Relaxed crystal structures

Zr2Te3 (R-3), relaxed in r2SCAN:
{"group": "R-3", "cell": {"a": 7.031, "c": 20.241}, "sites": [["Zr", "3a", 0, 0, 0], ["Zr", "3b", 0, 0, 0.5], ["Zr", "6c", 0, 0, 0.1609], ["Te", "18f", 0.0019, 0.3466, 0.9207]]}

Zr2Te3 (C2/m), relaxed in r2SCAN:
{"group": "C2/m", "cell": {"a": 6.987, "b": 12.094, "c": 7.188, "beta": 108.96}, "sites": [["Zr", "2a", 0, 0, 0], ["Zr", "2d", 0, 0.5, 0.5], ["Zr", "4g", 0, 0.3304, 0], ["Te", "4i", 0.24, 0, 0.7432], ["Te", "8j", 0.25, 0.329, 0.7363]]}

Zr2NiGe2 (C2/m), relaxed in r2SCAN:
{"group": "C2/m", "cell": {"a": 9.91, "b": 3.953, "c": 9.698, "beta": 117.51}, "sites": [["Zr", "4i", 0.0017, 0, 0.1731], ["Zr", "4i", 0.1866, 0, 0.6056], ["Ni", "4i", 0.2839, 0, 0.1562], ["Ge", "4i", 0.3483, 0, 0.9376], ["Ge", "4i", 0.4734, 0, 0.6193]]}

Zr2Se3 (R-3), relaxed in r2SCAN:
{"group": "R-3", "cell": {"a": 6.541, "c": 19.213}, "sites": [["Zr", "3a", 0, 0, 0], ["Zr", "3b", 0, 0, 0.5], ["Zr", "6c", 0, 0, 0.1649], ["Se", "18f", -0.0012, 0.3391, 0.919]]}

Zr2Te3 (P-31c), relaxed in r2SCAN:
{"group": "P-31c", "cell": {"a": 7.032, "c": 13.496}, "sites": [["Zr", "2b", 0, 0, 0], ["Zr", "2c", "1/3", "2/3", 0.25], ["Zr", "4f", "1/3", "2/3", 0.0086], ["Te", "12i", 0.3349, 0.0128, 0.369]]}
